Relaxed structures from a DFT study of interstitial H near the interface of amorphous SiO2 on amorphous InGaZnO4 (model 2)

They can include metastable forms and reference structures, such as a clean host or a free molecule. Learned potentials proposed many of the starting structures, and made any amorphous part.

A periodic cell (Ga20HIn20O150Si35Zn20, net moment 1 μB), relaxed in r2SCAN:
246
Lattice="11 0 0 0 11 0 0 0 26.7144" pbc="T T T"
In 0.043 8.892 0.115
O 6.434 1.402 0.151
In 8.429 5.809 0.156
O 3.52 8.999 0.166
Zn 10.697 3.394 0.594
O 7.336 3.836 0.55
O 6.713 6.936 0.787
O 9.793 10.402 0.915
O 6.806 9.542 0.965
Ga 2.578 10.482 1.135
O 9.71 7.654 1.245
Zn 2.684 7.516 1.259
Zn 6.063 0.248 1.704
Zn 2.351 2.53 1.711
O 3.942 6.169 1.698
O 1.443 9.145 1.821
O 4.172 10.962 1.95
O 1.066 4.076 1.987
O 1.52 0.847 2.129
O 9.762 2.499 2.083
O 9.042 5.275 2.14
Zn 10.461 0.681 2.198
In 8.519 9.14 2.255
Zn 10.688 6.434 2.391
In 7.928 3.376 2.619
In 5.7 6.594 2.609
O 3.588 3.267 2.912
O 1.466 6.784 2.913
O 6.584 1.839 3.212
In 2.809 5.165 3.197
O 7.457 7.599 3.473
O 8.954 10.793 3.485
O 6.739 4.998 3.646
Ga 4.474 10.146 3.619
In 0.015 3.487 3.705
Ga 1.565 8.511 3.655
O 3.471 8.634 3.71
O 6.324 10.201 3.685
Ga 8.479 5.93 3.892
Zn 4.796 2.325 4.031
Zn 1.888 0.741 4.129
O 4.424 6.2 4.429
O 10.051 6.736 4.432
O 3.784 0.593 4.539
Ga 7.359 0.607 4.471
O 9.146 4.064 4.451
O 0.35 1.726 4.625
O 0.888 9.968 4.602
Zn 10.155 0.172 5.08
O 1.56 4.601 5.07
Zn 6.863 8.623 5.109
Ga 5.723 5.096 5.334
Ga 3.683 7.665 5.458
O 8.637 1.338 5.617
O 4.569 3.596 5.581
O 1.75 7.735 5.553
O 4.996 9.021 5.874
In 0.237 6.269 6.122
O 6.635 6.703 6.117
O 8.226 9.571 6.104
O 6.157 0.954 6.186
Ga 2.77 3.617 6.165
In 9.084 3.228 6.44
O 7.046 4.198 6.406
Ga 1.063 9.46 6.469
In 4.226 0.15 6.566
O 2.551 1.804 6.562
O 10.98 10.961 6.924
O 9.545 5.287 7.133
O 3.969 6.7 7.05
Zn 7.856 0.372 7.278
Zn 6.16 2.672 7.27
Ga 7.725 5.767 7.323
O 2.677 9.841 7.269
Ga 0.908 1.458 7.42
O 10.835 8.312 7.444
O 10.91 3.002 7.491
Zn 5.569 7.775 7.457
Ga 9.018 8.826 7.561
O 2.813 4.16 7.918
O 8.049 2.243 8.123
O 1.05 6.103 8.197
O 8.181 7.383 8.34
Ga 2.962 5.983 8.387
O 4.445 0.576 8.625
Zn 0.057 4.483 8.742
Zn 3.299 2.479 8.827
O 8.361 10.112 8.78
O 5.387 3.048 8.99
O 5.414 8.728 9.041
O 1.638 1.38 9.133
O 7.179 5.216 9.068
Ga 0.631 7.809 9.222
In 3.531 9.691 9.185
O 2.553 7.739 9.568
Ga 8.583 2.698 9.81
O 4.166 5.768 9.828
Ga 8.692 6.164 9.81
Ga 5.63 4.63 9.915
Zn 9.822 10.566 10.005
O 0.477 9.554 10.052
O 9.921 1.497 10.218
O 9.472 4.377 10.166
O 10.306 7.053 10.239
In 7.015 8.956 10.303
In 5.25 1.344 10.442
Ga 0.663 1.98 10.534
O 3.667 2.651 10.824
O 1.019 3.813 10.823
O 7.326 2.165 11.096
Ga 3.687 7.085 11.148
O 3.485 10.582 11.072
O 7.863 7.126 11.171
O 6.088 10.63 11.334
O 8.72 9.743 11.523
Ga 2.722 3.916 11.651
In 1.558 10.119 11.742
O 5.893 4.74 11.751
Zn 10.556 4.678 11.918
O 5.291 7.875 11.878
O 0.901 1.105 12.121
O 2.962 5.685 12.242
In 9.652 7.95 12.233
O 2.698 8.269 12.301
In 7.652 0.419 12.423
Zn 6.916 3.397 12.673
In 6.679 6.418 12.766
In 4.393 9.656 12.776
O 10.766 6.305 12.858
Zn 1.452 7.049 13.177
O 0.288 9.075 13.305
O 2.597 3.413 13.427
O 6.194 1.839 13.495
O 8.082 4.746 13.527
O 10.346 3.477 13.623
O 8.159 7.594 13.826
O 2.431 10.503 13.81
O 8.987 0.768 13.856
In 0.955 2.107 13.906
O 5.592 10.482 14.225
In 3.46 5.08 14.262
O 5.277 6.217 14.415
Si 1.125 9.864 14.487
Si 9.177 4.12 14.578
Si 5.622 1.003 14.771
O 0.161 0.079 15.016
O 2.167 6.501 15.096
Si 9.516 0.018 15.151
O 4.166 1.558 15.243
Si 8.162 8.133 15.349
O 8.933 9.538 15.33
O 8.299 3.069 15.454
O 4.023 8.243 15.605
O 9.86 5.051 15.745
Si 5.296 7.243 15.704
O 1.649 2.49 15.751
O 6.6 8.151 15.803
O 1.426 8.917 15.757
O 6.602 1.183 16.07
Si 2.519 7.776 16.053
Si 3.176 2.43 16.151
O 3.885 4.003 16.176
O 9.191 0.824 16.508
Si 7.987 1.897 16.515
O 8.889 7.282 16.499
O 5.093 6.243 16.966
Si 9.406 5.874 17.067
Si 4.656 4.768 17.444
O 2.56 7.545 17.64
O 3.188 1.966 17.689
O 5.923 3.923 17.897
O 8.235 5.117 17.89
O 7.984 2.469 18.03
O 10.564 6.193 18.157
O 0.757 0.818 18.42
Si 7.415 3.888 18.534
O 3.648 4.861 18.678
Si 2.034 1.8 18.8
Si 2.578 7.949 19.205
O 1.417 3.22 19.265
O 9.873 9.81 19.258
O 2.995 9.485 19.48
Si 10.863 0.084 19.568
Si 10.857 6.575 19.711
O 1.124 7.569 19.78
O 2.89 1.108 19.995
O 3.643 7.075 20.031
O 7.407 3.978 20.147
Si 3.808 5.486 20.172
O 9.939 1.156 20.383
O 9.68 7.448 20.433
O 0.136 5.18 20.509
Si 9.292 9.014 20.593
O 0.956 10.527 20.639
Si 2.554 10.63 20.55
Si 1.271 4.025 20.662
O 5.266 5.294 20.77
O 7.693 9.096 20.922
O 2.664 4.768 21.052
Si 6.531 4.536 21.398
Si 9.43 0.593 21.824
O 0.987 2.896 21.785
O 7.807 0.57 21.932
O 9.821 9.971 21.852
O 3.151 10.511 22.02
O 5.618 9.973 22.216
Si 7.212 10.052 22.172
O 5.944 3.306 22.268
O 7.35 5.58 22.302
O 10.119 1.476 22.99
Si 4.399 10.666 23.014
Si 0.525 2.28 23.194
O 4.866 1.172 23.354
O 9.586 4.947 23.444
O 8.947 7.418 23.502
Si 5.326 2.687 23.606
Si 8.283 5.914 23.587
O 7.729 9.679 23.667
O 1.514 1.263 24.001
O 0.51 3.498 24.242
O 3.98 3.451 24.155
O 0.855 6.069 24.262
Si 8.798 8.738 24.429
O 3.972 9.962 24.391
Si 10.763 4.886 24.528
O 3.168 7.442 24.729
O 6.456 2.847 24.776
O 10.135 9.506 24.949
O 7.569 5.676 24.988
Si 2.023 6.454 25.315
Si 4.008 8.692 25.381
O 5.573 8.298 25.495
Si 1.397 1.278 25.636
Si 3.472 3.657 25.676
O 2.7 5.051 25.831
O 8.124 8.248 25.833
Zn 9.469 0.362 25.93
O 10.245 4.867 26.084
O 10.941 1.739 26.189
O 2.493 2.424 26.236
O 1.727 10.822 26.224
H 7.16 0.969 26.338
Si 6.28 3.012 26.381
O 1.302 7.187 26.562
Si 6.708 8.307 26.619
O 4.762 3.517 26.662

A periodic cell (Ga20HIn20O150Si35Zn20, charge +1), relaxed in r2SCAN:
246
Lattice="11 0 0 0 11 0 0 0 26.7144" pbc="T T T"
O 6.324 1.406 0.12
In 8.393 5.762 0.163
O 3.512 9.029 0.154
In 0.028 8.818 0.263
O 7.371 3.765 0.535
Zn 10.715 3.442 0.597
O 6.71 6.938 0.807
O 6.824 9.569 0.963
O 9.861 10.454 0.975
Ga 2.603 10.52 1.127
Zn 2.713 7.539 1.259
O 9.674 7.675 1.355
Zn 2.396 2.53 1.734
O 3.935 6.175 1.695
Zn 6.125 0.286 1.768
O 1.487 9.156 1.837
O 4.234 10.928 1.926
O 9.748 2.506 2.003
O 1.084 4.061 1.995
O 1.616 0.849 2.125
O 9.018 5.267 2.144
In 8.464 9.137 2.32
Zn 10.513 0.716 2.379
Zn 10.651 6.422 2.477
In 7.937 3.343 2.627
In 5.685 6.561 2.63
O 3.665 3.302 2.871
O 1.45 6.784 2.907
O 6.595 1.788 3.202
In 2.793 5.16 3.183
O 7.428 7.561 3.499
O 8.912 10.766 3.513
Ga 4.482 10.112 3.583
In -0.001 3.48 3.7
O 6.719 4.95 3.65
Ga 1.589 8.494 3.674
O 3.491 8.598 3.726
O 6.329 10.15 3.718
Ga 8.438 5.896 3.916
Zn 4.786 2.296 4.023
Zn 1.898 0.744 4.24
O 0.175 1.55 4.292
O 9.125 4.022 4.446
O 4.405 6.154 4.435
O 3.823 0.552 4.532
Ga 7.338 0.571 4.52
O 10.021 6.688 4.46
O 0.899 9.931 4.629
O 1.524 4.54 5.033
Zn 10.091 0.055 5.137
Zn 6.861 8.585 5.154
Ga 5.692 5.047 5.349
Ga 3.687 7.62 5.479
O 8.632 1.309 5.646
O 4.544 3.535 5.588
O 1.758 7.685 5.563
O 4.998 8.969 5.917
Ga 2.73 3.548 6.134
O 6.621 6.662 6.115
O 8.271 9.537 6.09
O 6.167 0.908 6.199
In 0.218 6.248 6.151
O 2.372 1.729 6.338
O 7.018 4.159 6.415
In 9.051 3.207 6.452
Ga 1.064 9.42 6.485
In 4.255 0.061 6.554
O 10.963 10.92 6.936
O 9.524 5.257 7.131
O 3.98 6.624 7.054
Zn 7.873 0.357 7.32
Zn 6.145 2.631 7.293
Ga 7.708 5.738 7.329
O 2.675 9.812 7.274
Ga 0.875 1.424 7.441
O 10.84 8.268 7.448
O 10.898 2.98 7.455
Zn 5.56 7.714 7.495
Ga 9.023 8.796 7.575
O 2.796 4.079 7.885
O 8.034 2.225 8.14
O 1.053 6.049 8.2
O 8.167 7.356 8.333
Ga 2.955 5.911 8.38
O 4.412 0.586 8.598
Zn 0.047 4.437 8.754
O 8.363 10.083 8.785
Zn 3.317 2.471 8.868
O 5.384 3.024 9.012
O 5.41 8.732 9.036
O 1.655 1.38 9.114
O 7.169 5.197 9.072
Ga 0.643 7.782 9.236
In 3.519 9.679 9.194
O 2.556 7.713 9.558
Ga 8.584 2.67 9.829
O 4.143 5.717 9.828
Ga 8.688 6.143 9.811
Ga 5.631 4.607 9.933
O 0.487 9.54 10.045
Zn 9.817 10.542 10.027
O 9.947 1.477 10.173
O 9.471 4.354 10.163
O 10.3 7.039 10.229
In 6.999 8.93 10.324
In 5.242 1.317 10.457
Ga 0.678 1.964 10.534
O 3.659 2.626 10.846
O 1.024 3.801 10.806
O 7.333 2.137 11.108
Ga 3.682 7.065 11.142
O 3.487 10.58 11.07
O 7.862 7.105 11.169
O 6.082 10.61 11.335
O 8.712 9.727 11.53
Ga 2.721 3.909 11.659
In 1.557 10.106 11.746
O 5.894 4.722 11.76
Zn 10.561 4.663 11.919
O 5.292 7.86 11.86
O 0.905 1.095 12.119
O 2.962 5.676 12.246
In 9.65 7.936 12.237
O 2.7 8.26 12.29
In 7.628 0.39 12.456
Zn 6.934 3.384 12.68
O 10.773 6.297 12.844
In 6.681 6.402 12.769
In 4.387 9.637 12.787
Zn 1.455 7.041 13.184
O 0.29 9.064 13.302
O 2.591 3.407 13.431
O 6.187 1.839 13.496
O 8.097 4.745 13.512
O 10.358 3.477 13.622
O 9 0.788 13.842
O 8.154 7.594 13.817
O 2.436 10.487 13.807
In 0.956 2.098 13.913
O 5.616 10.481 14.209
In 3.46 5.069 14.27
O 5.276 6.212 14.407
Si 1.125 9.856 14.486
Si 9.189 4.127 14.575
Si 5.627 0.999 14.775
O 0.164 0.078 15.004
Si 9.518 0.032 15.14
O 2.168 6.498 15.093
O 4.168 1.538 15.25
Si 8.159 8.146 15.336
O 8.914 9.559 15.301
O 8.305 3.08 15.45
O 4.024 8.244 15.583
O 9.871 5.068 15.733
Si 5.297 7.242 15.694
O 1.656 2.475 15.758
O 6.6 8.15 15.795
O 1.424 8.913 15.757
Si 2.524 7.776 16.045
O 6.613 1.188 16.067
Si 3.183 2.417 16.159
O 3.892 3.992 16.177
O 9.202 0.836 16.5
Si 7.996 1.908 16.512
O 8.907 7.309 16.48
O 5.091 6.243 16.954
Si 9.412 5.898 17.051
Si 4.66 4.77 17.44
O 2.579 7.552 17.632
O 3.202 1.958 17.698
O 5.926 3.929 17.904
O 8.229 5.14 17.854
O 7.997 2.488 18.025
O 10.554 6.224 18.156
O 0.761 0.834 18.441
Si 7.427 3.912 18.517
O 3.651 4.878 18.673
Si 2.045 1.814 18.808
O 1.433 3.245 19.245
Si 2.586 7.972 19.192
O 9.862 9.847 19.302
O 3.009 9.509 19.461
Si 10.876 0.105 19.594
Si 10.862 6.611 19.703
O 1.125 7.609 19.76
O 2.888 1.129 20.019
O 3.642 7.098 20.03
O 7.442 4.032 20.13
Si 3.816 5.51 20.162
O 9.979 1.186 20.432
O 0.151 5.215 20.495
O 9.697 7.476 20.459
Si 2.567 10.636 20.547
Si 1.283 4.059 20.634
Si 9.314 9.039 20.639
O 0.971 10.525 20.652
O 5.278 5.323 20.755
O 2.677 4.786 21.047
O 7.721 9.121 21.004
Si 6.555 4.582 21.371
O 0.974 2.928 21.75
Si 9.478 0.62 21.869
O 9.851 9.995 21.907
O 7.855 0.614 21.991
O 3.175 10.486 22.015
O 5.993 3.339 22.241
Si 7.251 10.103 22.229
O 7.351 5.632 22.296
O 5.66 10.023 22.264
Si 4.407 10.709 23.008
O 10.178 1.484 23.052
Si 0.569 2.343 23.178
O 4.828 1.236 23.315
O 9.578 4.986 23.448
O 8.932 7.459 23.528
Si 5.333 2.737 23.559
Si 8.271 5.944 23.589
O 7.76 9.767 23.753
O 1.62 1.364 23.959
O 4.022 3.55 24.112
O 0.556 3.582 24.205
O 0.824 6.159 24.254
O 4.03 10.048 24.424
Si 10.769 4.942 24.517
Si 8.794 8.759 24.472
O 6.461 2.803 24.748
O 3.147 7.541 24.687
O 7.551 5.685 24.988
O 10.148 9.518 25.012
Si 2.016 6.539 25.277
Si 4.019 8.745 25.375
O 5.58 8.321 25.512
Si 1.522 1.388 25.59
Si 3.52 3.779 25.631
O 2.721 5.151 25.775
O 8.141 8.249 25.873
Zn 10.005 0.242 25.957
H 6.212 0.815 26.079
O 0.017 1.833 26.083
O 10.249 4.901 26.076
O 2.565 2.536 26.21
O 1.796 10.936 26.197
Si 6.279 3.03 26.343
O 4.816 3.675 26.604
O 1.313 7.219 26.565
Si 6.711 8.31 26.644

A periodic cell (Ga20HIn20O150Si35Zn20, charge -1), relaxed in r2SCAN:
246
Lattice="11 0 0 0 11 0 0 0 26.7144" pbc="T T T"
O 6.306 1.413 0.105
O 3.496 9.023 0.125
In 8.41 5.787 0.181
In 0.009 8.803 0.256
O 7.38 3.769 0.502
Zn 10.723 3.443 0.599
O 6.696 6.944 0.784
O 6.806 9.579 0.941
O 9.851 10.437 0.978
Ga 2.59 10.518 1.112
Zn 2.695 7.535 1.259
O 9.638 7.634 1.295
O 3.919 6.17 1.679
Zn 6.123 0.291 1.774
Zn 2.387 2.514 1.778
O 1.478 9.148 1.812
O 4.227 10.916 1.899
O 9.736 2.5 1.979
O 1.089 4.044 1.977
O 1.598 0.835 2.102
O 9.003 5.255 2.153
In 8.444 9.12 2.33
Zn 10.482 0.716 2.397
Zn 10.618 6.433 2.499
In 7.925 3.336 2.621
In 5.663 6.57 2.629
O 3.7 3.313 2.833
O 1.431 6.784 2.895
O 6.583 1.772 3.186
In 2.786 5.155 3.181
O 7.41 7.555 3.495
O 8.897 10.766 3.509
O 6.691 4.944 3.648
Ga 4.468 10.107 3.565
In 10.989 3.494 3.706
Ga 1.575 8.492 3.671
O 3.476 8.593 3.712
O 6.314 10.137 3.715
Ga 8.412 5.886 3.932
Zn 4.783 2.296 4.014
Zn 1.879 0.733 4.241
O 0.16 1.547 4.276
O 4.383 6.147 4.445
O 3.806 0.552 4.51
Ga 7.324 0.566 4.516
O 9.1 4.02 4.451
O 9.992 6.704 4.464
O 0.881 9.931 4.625
O 1.533 4.535 5.034
Zn 10.079 0.049 5.139
Zn 6.843 8.578 5.154
Ga 5.683 5.041 5.348
Ga 3.674 7.613 5.482
O 8.619 1.299 5.65
O 4.548 3.513 5.596
O 1.751 7.693 5.56
O 4.977 8.964 5.923
Ga 2.731 3.533 6.133
In 0.222 6.228 6.132
O 6.612 6.662 6.13
O 8.253 9.531 6.097
O 6.151 0.901 6.199
O 2.366 1.711 6.348
In 9.035 3.197 6.449
O 7.005 4.162 6.433
In 4.231 0.064 6.543
Ga 1.053 9.41 6.486
O 10.95 10.911 6.945
O 3.963 6.628 7.074
O 9.516 5.247 7.176
Zn 7.847 0.349 7.314
Zn 6.117 2.627 7.289
Ga 7.692 5.734 7.348
O 2.656 9.815 7.283
Ga 0.869 1.412 7.451
O 10.878 2.958 7.468
Zn 5.543 7.721 7.501
O 10.837 8.262 7.467
Ga 9.022 8.789 7.57
O 2.798 4.057 7.89
O 8.02 2.218 8.147
O 1.056 6.051 8.225
Ga 2.95 5.881 8.387
O 8.161 7.362 8.359
O 4.401 0.586 8.601
Zn 10.982 4.464 8.7
O 8.366 10.084 8.789
Zn 3.312 2.454 8.877
O 5.386 3.016 9.031
O 1.639 1.371 9.134
O 7.158 5.204 9.105
O 5.403 8.727 9.059
Ga 0.648 7.775 9.243
In 3.511 9.68 9.194
O 2.562 7.718 9.594
Ga 8.58 2.682 9.822
Ga 8.688 6.15 9.822
O 4.12 5.693 9.855
Ga 5.62 4.599 9.95
Zn 9.846 10.545 9.995
O 0.501 9.536 10.062
O 9.929 1.48 10.213
O 9.469 4.361 10.179
O 10.309 7.035 10.259
In 7.029 8.944 10.298
In 5.237 1.297 10.46
Ga 0.665 1.977 10.546
O 3.656 2.618 10.864
O 1.025 3.796 10.864
O 7.339 2.157 11.121
Ga 3.671 7.078 11.143
O 3.506 10.592 11.083
O 7.87 7.119 11.189
O 6.11 10.603 11.37
O 8.751 9.741 11.531
Ga 2.733 3.917 11.665
O 5.869 4.724 11.793
In 1.573 10.115 11.758
Zn 10.57 4.69 11.913
O 5.282 7.844 11.884
O 0.895 1.093 12.133
In 9.663 7.946 12.237
O 2.942 5.693 12.26
O 2.706 8.279 12.325
In 7.704 0.423 12.41
Zn 6.918 3.384 12.687
In 6.681 6.413 12.77
In 4.426 9.65 12.773
O 10.765 6.302 12.887
Zn 1.451 7.056 13.182
O 0.296 9.072 13.341
O 6.228 1.814 13.518
O 2.628 3.414 13.452
O 8.086 4.744 13.541
O 10.361 3.476 13.64
O 8.154 7.608 13.838
O 2.436 10.521 13.832
O 9.003 0.796 13.88
In 0.98 2.113 13.906
In 3.482 5.098 14.256
O 5.583 10.461 14.274
O 5.298 6.229 14.444
Si 1.137 9.872 14.507
Si 9.191 4.125 14.581
Si 5.643 0.988 14.788
O 0.172 0.082 15.049
O 2.181 6.507 15.115
Si 9.53 0.038 15.168
O 4.193 1.568 15.256
O 8.92 9.569 15.344
Si 8.168 8.156 15.351
O 8.313 3.088 15.48
O 4.04 8.252 15.638
O 9.88 5.065 15.743
Si 5.314 7.255 15.727
O 1.665 2.485 15.768
O 6.618 8.159 15.846
O 1.446 8.933 15.786
O 6.618 1.186 16.097
Si 3.196 2.438 16.15
Si 2.533 7.782 16.061
O 3.901 4.013 16.189
O 9.209 0.84 16.534
Si 8.001 1.909 16.528
O 8.927 7.316 16.493
Si 9.422 5.9 17.049
O 5.116 6.256 16.993
Si 4.666 4.78 17.449
O 3.217 1.968 17.692
O 2.569 7.539 17.652
O 5.928 3.934 17.926
O 8.235 5.151 17.859
O 8 2.495 18.045
O 10.567 6.217 18.158
O 0.768 0.838 18.418
Si 7.434 3.923 18.522
O 3.652 4.883 18.681
Si 2.049 1.82 18.785
O 1.435 3.252 19.223
Si 2.582 7.969 19.203
O 9.869 9.839 19.269
O 3.007 9.507 19.464
Si 10.873 0.107 19.562
Si 10.863 6.608 19.703
O 1.122 7.611 19.779
O 2.885 1.131 20.003
O 7.458 4.057 20.134
O 3.634 7.098 20.051
Si 3.815 5.509 20.17
O 9.964 1.185 20.387
O 9.689 7.476 20.442
O 0.152 5.211 20.493
Si 2.559 10.644 20.538
Si 1.281 4.051 20.622
Si 9.307 9.042 20.609
O 0.962 10.534 20.629
O 5.277 5.324 20.76
O 2.674 4.777 21.046
O 7.712 9.127 20.956
Si 6.563 4.594 21.376
O 0.97 2.902 21.713
Si 9.461 0.628 21.829
O 7.837 0.618 21.933
O 9.839 10.004 21.868
O 3.158 10.495 22.007
O 6.012 3.333 22.222
O 5.642 10.031 22.204
Si 7.235 10.106 22.185
O 7.341 5.653 22.297
O 10.152 1.5 23.004
Si 4.406 10.712 22.986
Si 0.555 2.338 23.152
O 4.835 1.238 23.277
O 9.579 5.01 23.42
Si 5.344 2.736 23.542
O 8.923 7.485 23.503
Si 8.274 5.967 23.589
O 7.739 9.776 23.702
O 1.599 1.353 23.921
O 0.55 3.592 24.15
O 4.034 3.557 24.071
O 0.825 6.162 24.218
O 4.045 10.048 24.398
Si 10.767 4.948 24.496
Si 8.78 8.787 24.452
O 3.136 7.554 24.64
O 6.47 2.793 24.725
O 7.566 5.703 24.986
O 10.127 9.55 24.979
Si 2.015 6.547 25.247
Si 4.012 8.742 25.355
O 5.568 8.312 25.486
Si 1.52 1.389 25.561
Si 3.523 3.781 25.596
O 2.731 5.158 25.718
O 8.113 8.286 25.839
Zn 9.983 0.259 25.992
O 0.016 1.842 26.04
O 10.254 4.894 26.047
H 6.18 0.811 26.076
O 2.571 2.539 26.143
O 1.811 10.943 26.163
Si 6.285 3.033 26.326
O 1.314 7.217 26.532
O 4.823 3.689 26.558
Si 6.694 8.317 26.632

A periodic cell (Ga20HIn20O150Si35Zn20, charge +1), relaxed in r2SCAN:
246
Lattice="11 0 0 0 11 0 0 0 26.7144" pbc="T T T"
O 3.809 9.073 0.048
In 8.297 5.483 0.061
In 10.879 8.845 0.259
Zn 10.727 3.46 0.622
O 7.362 3.6 0.557
Zn 5.188 10.492 0.579
O 5.993 1.398 0.661
O 6.686 6.713 0.685
O 6.68 9.323 0.767
O 9.733 10.563 0.802
Zn 2.718 7.737 1.224
Ga 2.284 10.778 1.31
O 9.618 7.891 1.537
H 6.11 1.518 1.651
O 3.881 6.324 1.671
Zn 2.331 2.69 1.756
O 1.419 9.246 1.785
O 3.987 0.02 1.93
O 1.029 4.2 2.001
O 9.748 2.6 2.06
O 8.976 5.337 2.088
O 1.358 1.085 2.231
Zn 10.307 0.762 2.261
In 8.248 9.297 2.298
Zn 10.584 6.533 2.497
In 5.656 6.617 2.581
In 7.928 3.42 2.711
O 3.602 3.434 2.888
O 1.4 6.914 2.879
In 2.747 5.311 3.19
O 6.519 1.987 3.285
O 7.34 7.643 3.448
O 8.894 10.903 3.44
O 6.685 5.05 3.647
Ga 4.494 10.253 3.559
In 10.993 3.559 3.723
Ga 1.551 8.595 3.683
O 3.452 8.746 3.711
O 6.329 10.19 3.702
Ga 8.389 6.005 3.88
Zn 4.738 2.434 4.047
Zn 1.838 0.891 4.379
O 9.108 4.131 4.442
O 4.374 6.269 4.406
O 3.783 0.665 4.513
Ga 7.254 0.689 4.453
O 9.963 6.771 4.462
O 0.189 1.78 4.64
O 0.855 10.05 4.609
Zn 10.051 0.174 5.113
O 1.505 4.667 5.054
Zn 6.809 8.673 5.143
Ga 5.655 5.153 5.347
Ga 3.65 7.727 5.461
O 1.713 7.785 5.538
O 8.559 1.381 5.602
O 4.494 3.664 5.6
O 4.959 9.053 5.926
O 6.593 6.742 6.111
O 8.252 9.591 6.062
O 6.115 0.978 6.187
Ga 2.695 3.66 6.164
In 0.172 6.321 6.151
O 2.412 1.818 6.411
In 9.048 3.265 6.435
O 6.991 4.231 6.39
Ga 1.012 9.499 6.479
In 4.21 0.145 6.551
O 10.919 10.988 6.936
O 3.931 6.69 7.02
O 9.492 5.32 7.121
Zn 7.829 0.404 7.274
Zn 6.135 2.701 7.273
Ga 7.681 5.795 7.316
O 2.632 9.878 7.258
Ga 0.842 1.496 7.424
O 10.8 8.325 7.432
O 10.866 3.046 7.496
Zn 5.517 7.771 7.483
Ga 8.98 8.845 7.555
O 2.75 4.154 7.926
O 8.02 2.272 8.114
O 1.018 6.113 8.189
O 8.133 7.411 8.342
Ga 2.932 5.996 8.38
O 4.39 0.611 8.605
Zn 0.078 4.479 8.795
O 8.322 10.136 8.761
Zn 3.288 2.509 8.857
O 5.358 3.063 8.991
O 5.368 8.749 9.046
O 1.626 1.414 9.102
O 7.156 5.228 9.057
Ga 0.61 7.821 9.221
In 3.485 9.716 9.18
O 2.531 7.742 9.542
Ga 8.569 2.698 9.806
O 4.152 5.778 9.806
Ga 8.672 6.165 9.803
Ga 5.616 4.641 9.917
O 0.466 9.573 10.027
Zn 9.789 10.562 9.997
O 9.915 1.494 10.184
O 9.447 4.379 10.172
O 10.277 7.069 10.223
In 6.983 8.94 10.301
In 5.237 1.345 10.435
Ga 0.652 1.969 10.531
O 3.65 2.647 10.838
O 0.995 3.811 10.803
O 7.314 2.151 11.085
Ga 3.676 7.081 11.138
O 3.452 10.59 11.068
O 7.841 7.113 11.17
O 6.061 10.625 11.313
O 8.696 9.729 11.504
Ga 2.692 3.91 11.655
O 5.884 4.733 11.748
In 1.529 10.107 11.745
Zn 10.518 4.649 11.934
O 5.277 7.869 11.87
O 0.883 1.098 12.117
O 2.958 5.675 12.234
In 9.627 7.937 12.235
O 2.676 8.258 12.276
In 7.62 0.395 12.424
Zn 6.913 3.387 12.664
O 10.749 6.291 12.838
In 6.662 6.407 12.77
In 4.37 9.649 12.764
Zn 1.439 7.025 13.159
O 0.273 9.055 13.3
O 2.555 3.41 13.427
O 6.198 1.829 13.489
O 8.068 4.721 13.545
O 10.326 3.442 13.624
O 8.142 7.574 13.827
O 2.418 10.476 13.81
O 8.956 0.7 13.865
In 0.94 2.08 13.922
O 5.598 10.467 14.192
In 3.448 5.058 14.261
O 5.26 6.201 14.414
Si 1.112 9.835 14.489
Si 9.165 4.088 14.591
Si 5.622 0.983 14.756
O 0.151 0.056 15.011
O 2.145 6.477 15.075
O 4.163 1.538 15.21
Si 9.506 10.964 15.158
Si 8.138 8.095 15.357
O 8.966 9.469 15.362
O 8.304 3.033 15.478
O 3.996 8.225 15.599
O 9.864 5.02 15.747
Si 5.275 7.233 15.7
O 1.655 2.458 15.763
O 6.569 8.157 15.785
O 1.405 8.888 15.761
Si 2.497 7.742 16.043
O 6.591 1.149 16.064
Si 3.187 2.397 16.144
O 3.893 3.973 16.173
O 9.18 0.769 16.513
Si 7.981 1.846 16.52
O 8.793 7.199 16.515
O 5.074 6.231 16.964
Si 9.42 5.836 17.077
Si 4.688 4.737 17.427
O 2.551 7.475 17.626
O 3.227 1.901 17.675
O 5.993 3.924 17.825
O 7.979 2.39 18.048
O 8.347 5.03 17.985
O 10.604 6.246 18.111
O 0.782 0.774 18.41
Si 7.443 3.822 18.543
O 3.721 4.762 18.698
Si 2.072 1.743 18.782
O 1.454 3.171 19.221
Si 2.634 7.868 19.19
O 9.871 9.807 19.273
O 3.049 9.408 19.451
Si 10.901 0.047 19.564
Si 10.887 6.55 19.681
O 1.202 7.473 19.817
O 2.907 1.037 19.99
O 3.739 7.004 19.985
O 7.351 3.872 20.157
Si 3.824 5.412 20.182
O 10.04 1.13 20.44
O 0.085 5.113 20.432
O 9.735 7.434 20.431
Si 2.586 10.543 20.516
Si 1.25 3.995 20.595
Si 9.342 8.991 20.61
O 0.99 10.425 20.601
O 5.199 5.117 20.917
O 2.603 4.777 21.021
O 7.751 9.09 20.96
Si 6.568 4.478 21.439
O 0.976 2.862 21.721
Si 9.543 0.555 21.873
O 9.888 9.925 21.894
O 7.925 0.572 22.01
O 3.164 10.383 22
O 5.689 10.086 22.133
O 7.423 5.633 22.166
Si 7.279 10.07 22.182
O 6.205 3.323 22.517
Si 4.432 10.705 22.919
O 10.247 1.401 23.078
O 4.708 1.267 23.174
Si 0.617 2.31 23.171
O 9.61 4.918 23.389
Si 8.306 5.888 23.491
O 8.984 7.393 23.452
Si 5.341 2.649 23.68
O 7.725 9.652 23.705
O 1.683 1.371 23.983
O 0.609 3.576 24.168
O 4.075 3.563 24.185
O 0.789 6.168 24.272
Si 8.814 8.683 24.401
O 4.212 10.01 24.357
Si 10.778 4.909 24.483
O 3.09 7.582 24.605
O 7.537 5.578 24.856
O 10.133 9.499 24.94
O 6.292 2.4 24.998
Si 4.131 8.657 25.233
Si 1.982 6.6 25.269
O 5.641 8.045 25.285
Si 1.558 1.459 25.608
Si 3.537 3.865 25.679
Zn 9.976 0.286 25.766
O 2.733 5.239 25.776
O 8.216 8.091 25.806
O 10.232 4.845 26.033
O 0.034 1.846 26.073
O 1.926 0.038 26.244
O 2.54 2.645 26.252
O 1.317 7.36 26.532
Si 6.735 8.033 26.468
Si 6.141 2.839 26.552
O 4.802 3.757 26.685
